Relaxed structures from a DFT study of a free-standing (111) film of 5 cation layers cut from polar orthorhombic (Pca21) ZrO2; polar axis c, with 1 × (O replaced by N on the positive face and O replaced by F on the negative face) per 46 Å² cell

They can include metastable forms, forms that only their symmetry keeps from distorting, and reference structures, such as a clean host or a free molecule. Many lattices were held, and may come from another functional. Learned potentials proposed many of the starting structures, and made any amorphous part.

A film (1 F, 1 N, 38 O and 20 Zr atoms), relaxed in r2SCAN+rVV10:
60
Lattice="7.1749 0 0 3.5716 6.3778 0 0 0 28.1" pbc="T T F"
O 1.006 0.035 6.999
O 8.733 5.82 7.134
O 3.551 2.465 7.182
O 6.918 2.553 7.681
Zr 3.429 5.005 7.86
Zr 5.138 1.406 8.001
Zr 1.779 1.639 7.954
Zr 7.227 4.621 8.288
O 3.324 0.302 8.672
O 9.07 3.704 8.758
O 5.132 4.388 8.806
O 6.495 0.084 9.205
O 4.7 2.009 9.945
O 1.548 1.452 10.021
N 7.228 4.641 10.339
Zr 3.455 0.432 10.816
Zr 5.375 3.737 10.9
Zr 8.824 3.392 10.981
Zr 7.15 0.273 11.138
O 3.355 4.515 11.057
O 6.96 2.302 11.673
O 5.404 5.823 11.776
O 5.156 0.175 11.922
O 2.862 2.022 12.17
O 5.154 3.488 13.018
O 8.25 4.068 12.982
O 7.22 0.276 13.384
Zr 7.026 2.484 13.792
Zr 8.92 5.745 13.902
Zr 5.223 5.397 13.964
O 3.35 0.137 14.09
Zr 3.553 2.28 14.055
O 3.353 4.324 14.63
O 5.414 1.47 14.744
O 1.552 2.16 14.868
O 6.446 4.063 15.14
O 4.653 6.054 15.947
O 8.747 5.522 16.022
O 3.611 2.306 16.343
Zr 3.423 4.503 16.745
Zr 1.758 1.365 16.855
Zr 5.209 1.074 16.981
O 6.929 2.159 17.043
Zr 7.134 4.324 17.021
O 6.917 6.337 17.608
O 8.98 3.493 17.698
O 5.139 4.121 17.824
O 10.066 6.081 18.13
O 1.573 1.205 18.943
O 4.603 1.721 18.938
O 7.202 4.364 19.298
Zr 3.417 0.105 19.795
Zr 8.725 3.033 19.803
Zr 5.3 3.481 19.782
Zr 6.985 0.01 20.04
O 3.283 4.057 20.078
O 6.878 2.141 20.542
O 5.255 5.525 20.558
O 8.701 6.119 20.757
F 2.738 1.685 21.101

A film (1 F, 1 N, 38 O and 20 Zr atoms), relaxed in r2SCAN+rVV10:
60
Lattice="7.1749 0 0 3.5716 6.3778 0 0 0 28.2" pbc="T T F"
O 8.795 5.304 7.015
O 3.524 2.577 7.243
O 4.7 6.31 7.176
O 7.073 2.532 7.7
Zr 3.35 4.982 7.892
Zr 1.829 1.599 8.012
Zr 5.148 1.883 8.277
Zr 7.329 4.597 8.315
O 3.529 0.357 8.676
O 5.219 4.049 8.745
O 9.12 3.661 8.975
O 6.384 0.154 9.217
O 1.57 1.366 10.073
O 4.631 2.081 10.198
N 7.227 4.676 10.402
Zr 3.469 0.407 10.868
Zr 5.42 3.809 11.04
Zr 8.84 3.373 11.063
O 3.381 4.559 11.094
Zr 7.12 0.277 11.171
O 6.978 2.322 11.726
O 5.413 5.84 11.869
O 5.157 0.192 12.007
O 2.823 2.038 12.27
O 5.166 3.5 13.109
O 8.243 4.093 13.061
O 7.225 0.295 13.446
Zr 7.042 2.494 13.867
Zr 8.93 5.764 13.981
Zr 3.555 2.29 14.136
Zr 5.226 5.422 14.055
O 3.355 0.155 14.186
O 3.357 4.34 14.706
O 5.426 1.485 14.824
O 1.553 2.18 14.958
O 6.449 4.074 15.223
O 4.651 6.074 16.027
O 8.753 5.535 16.104
O 3.617 2.321 16.421
Zr 3.426 4.516 16.826
Zr 1.764 1.38 16.942
Zr 5.215 1.087 17.06
O 6.934 2.173 17.133
Zr 7.139 4.337 17.101
O 6.92 6.351 17.688
O 8.987 3.506 17.781
O 5.142 4.139 17.904
O 10.07 6.093 18.211
O 1.579 1.219 19.027
O 4.606 1.736 19.018
O 7.207 4.379 19.38
Zr 3.422 0.119 19.877
Zr 8.729 3.047 19.887
Zr 5.304 3.495 19.861
Zr 6.99 0.024 20.121
O 3.288 4.071 20.162
O 6.882 2.155 20.623
O 5.259 5.539 20.638
O 8.706 6.134 20.839
F 2.743 1.699 21.185

A film (1 F, 1 N, 38 O and 20 Zr atoms), relaxed in r2SCAN+rVV10:
60
Lattice="7.1749 0 0 3.5716 6.3778 0 0 0 28.2" pbc="T T F"
O 8.822 5.181 6.984
O 4.72 6.238 7.23
O 3.552 2.607 7.359
O 7.078 2.524 7.689
Zr 3.387 4.913 7.926
Zr 1.817 1.553 8.098
Zr 5.18 1.864 8.328
Zr 7.383 4.572 8.275
O 3.594 0.292 8.686
O 5.285 4.036 8.834
O 9.08 3.696 9.037
O 6.354 0.111 9.22
N 1.589 1.331 10.12
O 4.636 2.061 10.243
O 7.23 4.652 10.432
Zr 3.44 0.421 10.881
Zr 8.869 3.271 11.109
Zr 5.402 3.771 11.09
O 3.417 4.519 11.104
Zr 7.166 0.258 11.167
O 6.958 2.325 11.746
O 5.472 5.766 11.925
O 5.151 0.151 12.026
O 2.875 2.028 12.311
O 8.239 4.056 13.075
O 5.16 3.461 13.152
O 7.248 0.28 13.45
Zr 7.049 2.466 13.897
Zr 8.938 5.743 13.978
Zr 5.237 5.396 14.09
O 3.365 0.134 14.233
Zr 3.578 2.264 14.197
O 3.361 4.323 14.73
O 5.445 1.449 14.861
O 1.562 2.16 14.99
O 6.45 4.044 15.253
O 8.757 5.504 16.128
O 4.651 6.057 16.056
O 3.63 2.299 16.453
Zr 3.428 4.497 16.852
Zr 1.771 1.357 16.975
Zr 5.226 1.053 17.091
Zr 7.149 4.312 17.129
O 6.94 2.149 17.167
O 6.926 6.327 17.716
O 8.996 3.479 17.812
O 5.147 4.121 17.933
O 10.073 6.067 18.243
O 4.611 1.71 19.048
O 1.584 1.193 19.058
O 7.214 4.355 19.408
Zr 3.428 0.093 19.908
Zr 8.735 3.022 19.918
Zr 5.309 3.471 19.886
O 3.294 4.046 20.192
Zr 10.568 6.377 20.154
O 6.888 2.13 20.652
O 5.266 5.514 20.669
O 8.712 6.109 20.871
F 2.748 1.673 21.216

A film (1 F, 1 N, 38 O and 20 Zr atoms), relaxed in r2SCAN+rVV10:
60
Lattice="7.1749 0 0 3.5716 6.3778 0 0 0 28" pbc="T T F"
O 0.981 0.001 6.977
O 8.716 5.743 7.007
O 3.592 2.55 7.212
O 6.9 2.576 7.575
Zr 3.46 4.935 7.81
Zr 5.157 1.356 7.918
Zr 1.764 1.633 7.948
Zr 7.257 4.611 8.141
O 3.384 0.263 8.582
O 9.019 3.739 8.721
O 5.187 4.446 8.794
O 6.407 0.037 9.129
O 4.713 2.018 9.857
N 1.55 1.427 9.961
O 7.227 4.621 10.257
Zr 3.413 0.472 10.726
Zr 5.338 3.705 10.84
Zr 8.834 3.325 10.922
Zr 7.184 0.276 11.031
O 3.376 4.49 10.959
O 6.93 2.324 11.597
O 5.452 5.77 11.715
O 5.135 0.163 11.835
O 2.909 2.049 12.096
O 8.233 4.06 12.895
O 5.141 3.477 12.958
O 7.232 0.283 13.278
Zr 7.023 2.484 13.718
Zr 8.918 5.751 13.794
Zr 5.225 5.397 13.887
O 3.349 0.145 14.024
Zr 3.568 2.282 14.007
O 3.347 4.334 14.547
O 5.423 1.461 14.674
O 1.554 2.166 14.79
O 6.437 4.062 15.064
O 8.742 5.521 15.939
O 4.644 6.064 15.868
O 3.615 2.312 16.266
Zr 3.417 4.512 16.664
Zr 1.755 1.369 16.779
Zr 5.211 1.069 16.904
Zr 7.134 4.328 16.942
O 6.927 2.163 16.967
O 6.914 6.341 17.528
O 8.98 3.495 17.621
O 5.135 4.131 17.746
O 10.06 6.083 18.053
O 1.57 1.207 18.865
O 4.6 1.724 18.86
O 7.2 4.369 19.218
Zr 3.414 0.108 19.718
Zr 8.723 3.036 19.725
Zr 5.296 3.485 19.699
Zr 6.983 0.015 19.965
O 3.28 4.061 20
O 6.876 2.145 20.464
O 5.253 5.529 20.481
O 8.699 6.123 20.68
F 2.736 1.689 21.023

A film (1 F, 1 N, 38 O and 20 Zr atoms), relaxed in r2SCAN+rVV10:
60
Lattice="7.1749 0 0 3.5716 6.3778 0 0 0 28.1" pbc="T T F"
O 4.64 6.331 7.022
O 8.765 5.737 7.11
O 3.545 2.578 7.262
N 6.931 2.585 7.652
Zr 3.472 4.917 7.825
Zr 1.719 1.653 7.94
Zr 5.196 1.405 7.985
Zr 7.288 4.582 8.217
O 3.362 0.272 8.695
O 9.084 3.754 8.885
O 5.132 4.503 8.958
O 6.472 0.058 9.206
O 1.562 1.44 10.025
O 4.68 2.034 9.951
O 7.243 4.625 10.367
Zr 3.459 0.452 10.778
Zr 5.354 3.714 10.89
Zr 8.854 3.362 11.004
Zr 7.166 0.253 11.093
O 3.362 4.503 11.155
O 6.965 2.304 11.638
O 5.447 5.805 11.758
O 5.155 0.153 11.887
O 2.872 2.021 12.149
O 5.157 3.466 13.016
O 8.225 4.068 12.959
O 7.233 0.281 13.357
Zr 7.027 2.473 13.77
Zr 5.231 5.392 13.935
Zr 8.933 5.743 13.87
O 3.357 0.137 14.076
Zr 3.567 2.273 14.053
O 3.353 4.324 14.602
O 5.424 1.456 14.728
O 1.559 2.165 14.848
O 6.443 4.056 15.122
O 4.655 6.055 15.922
O 8.752 5.515 15.998
O 3.621 2.304 16.318
Zr 3.428 4.503 16.721
Zr 1.762 1.361 16.833
Zr 5.217 1.065 16.962
O 6.935 2.154 17.023
Zr 7.14 4.32 16.997
O 6.922 6.333 17.584
O 8.988 3.488 17.676
O 5.143 4.121 17.804
O 10.069 6.076 18.108
O 1.578 1.199 18.92
O 4.606 1.718 18.916
O 7.207 4.361 19.276
Zr 3.421 0.1 19.773
Zr 8.73 3.028 19.78
Zr 5.304 3.478 19.759
Zr 6.991 0.007 20.02
O 3.288 4.054 20.057
O 6.884 2.137 20.52
O 5.26 5.522 20.538
O 8.706 6.117 20.736
F 2.743 1.681 21.078

A film (1 F, 1 N, 38 O and 20 Zr atoms), relaxed in r2SCAN+rVV10:
60
Lattice="7.1749 0 0 3.5716 6.3778 0 0 0 28.1" pbc="T T F"
O 4.616 6.337 7.02
O 8.704 5.706 7.11
N 3.553 2.578 7.213
O 6.936 2.59 7.677
Zr 3.468 4.863 7.791
Zr 5.086 1.424 7.947
Zr 1.8 1.633 7.92
Zr 7.283 4.61 8.224
O 3.366 0.272 8.7
O 9.034 3.739 8.875
O 5.18 4.463 8.912
O 6.478 0.027 9.206
O 1.584 1.448 10.028
O 4.684 2.032 9.961
O 7.247 4.642 10.363
Zr 3.466 0.463 10.813
Zr 5.35 3.721 10.889
Zr 8.855 3.359 11.001
Zr 7.157 0.259 11.055
O 3.369 4.493 11.132
O 6.966 2.311 11.627
O 5.442 5.804 11.749
O 5.159 0.159 11.898
O 2.873 2.024 12.161
O 5.161 3.466 13.015
O 8.232 4.068 12.956
O 7.237 0.281 13.359
Zr 7.033 2.471 13.764
Zr 5.233 5.394 13.932
Zr 8.942 5.743 13.875
O 3.362 0.136 14.072
Zr 3.574 2.274 14.063
O 3.358 4.324 14.605
O 5.43 1.456 14.732
O 1.562 2.166 14.85
O 6.449 4.054 15.121
O 4.661 6.053 15.924
O 8.756 5.515 16
O 3.625 2.303 16.321
Zr 3.433 4.503 16.725
Zr 1.765 1.36 16.835
Zr 5.221 1.064 16.966
O 6.938 2.154 17.028
Zr 7.143 4.318 16.995
O 6.926 6.332 17.586
O 8.992 3.488 17.677
O 5.147 4.12 17.805
O 10.075 6.075 18.11
O 1.583 1.198 18.922
O 4.611 1.716 18.918
O 7.211 4.359 19.278
Zr 3.425 0.098 19.775
Zr 8.734 3.028 19.781
Zr 5.309 3.476 19.76
Zr 6.995 0.005 20.023
O 3.292 4.052 20.058
O 6.888 2.135 20.522
O 5.264 5.52 20.54
O 8.711 6.115 20.737
F 2.747 1.68 21.08
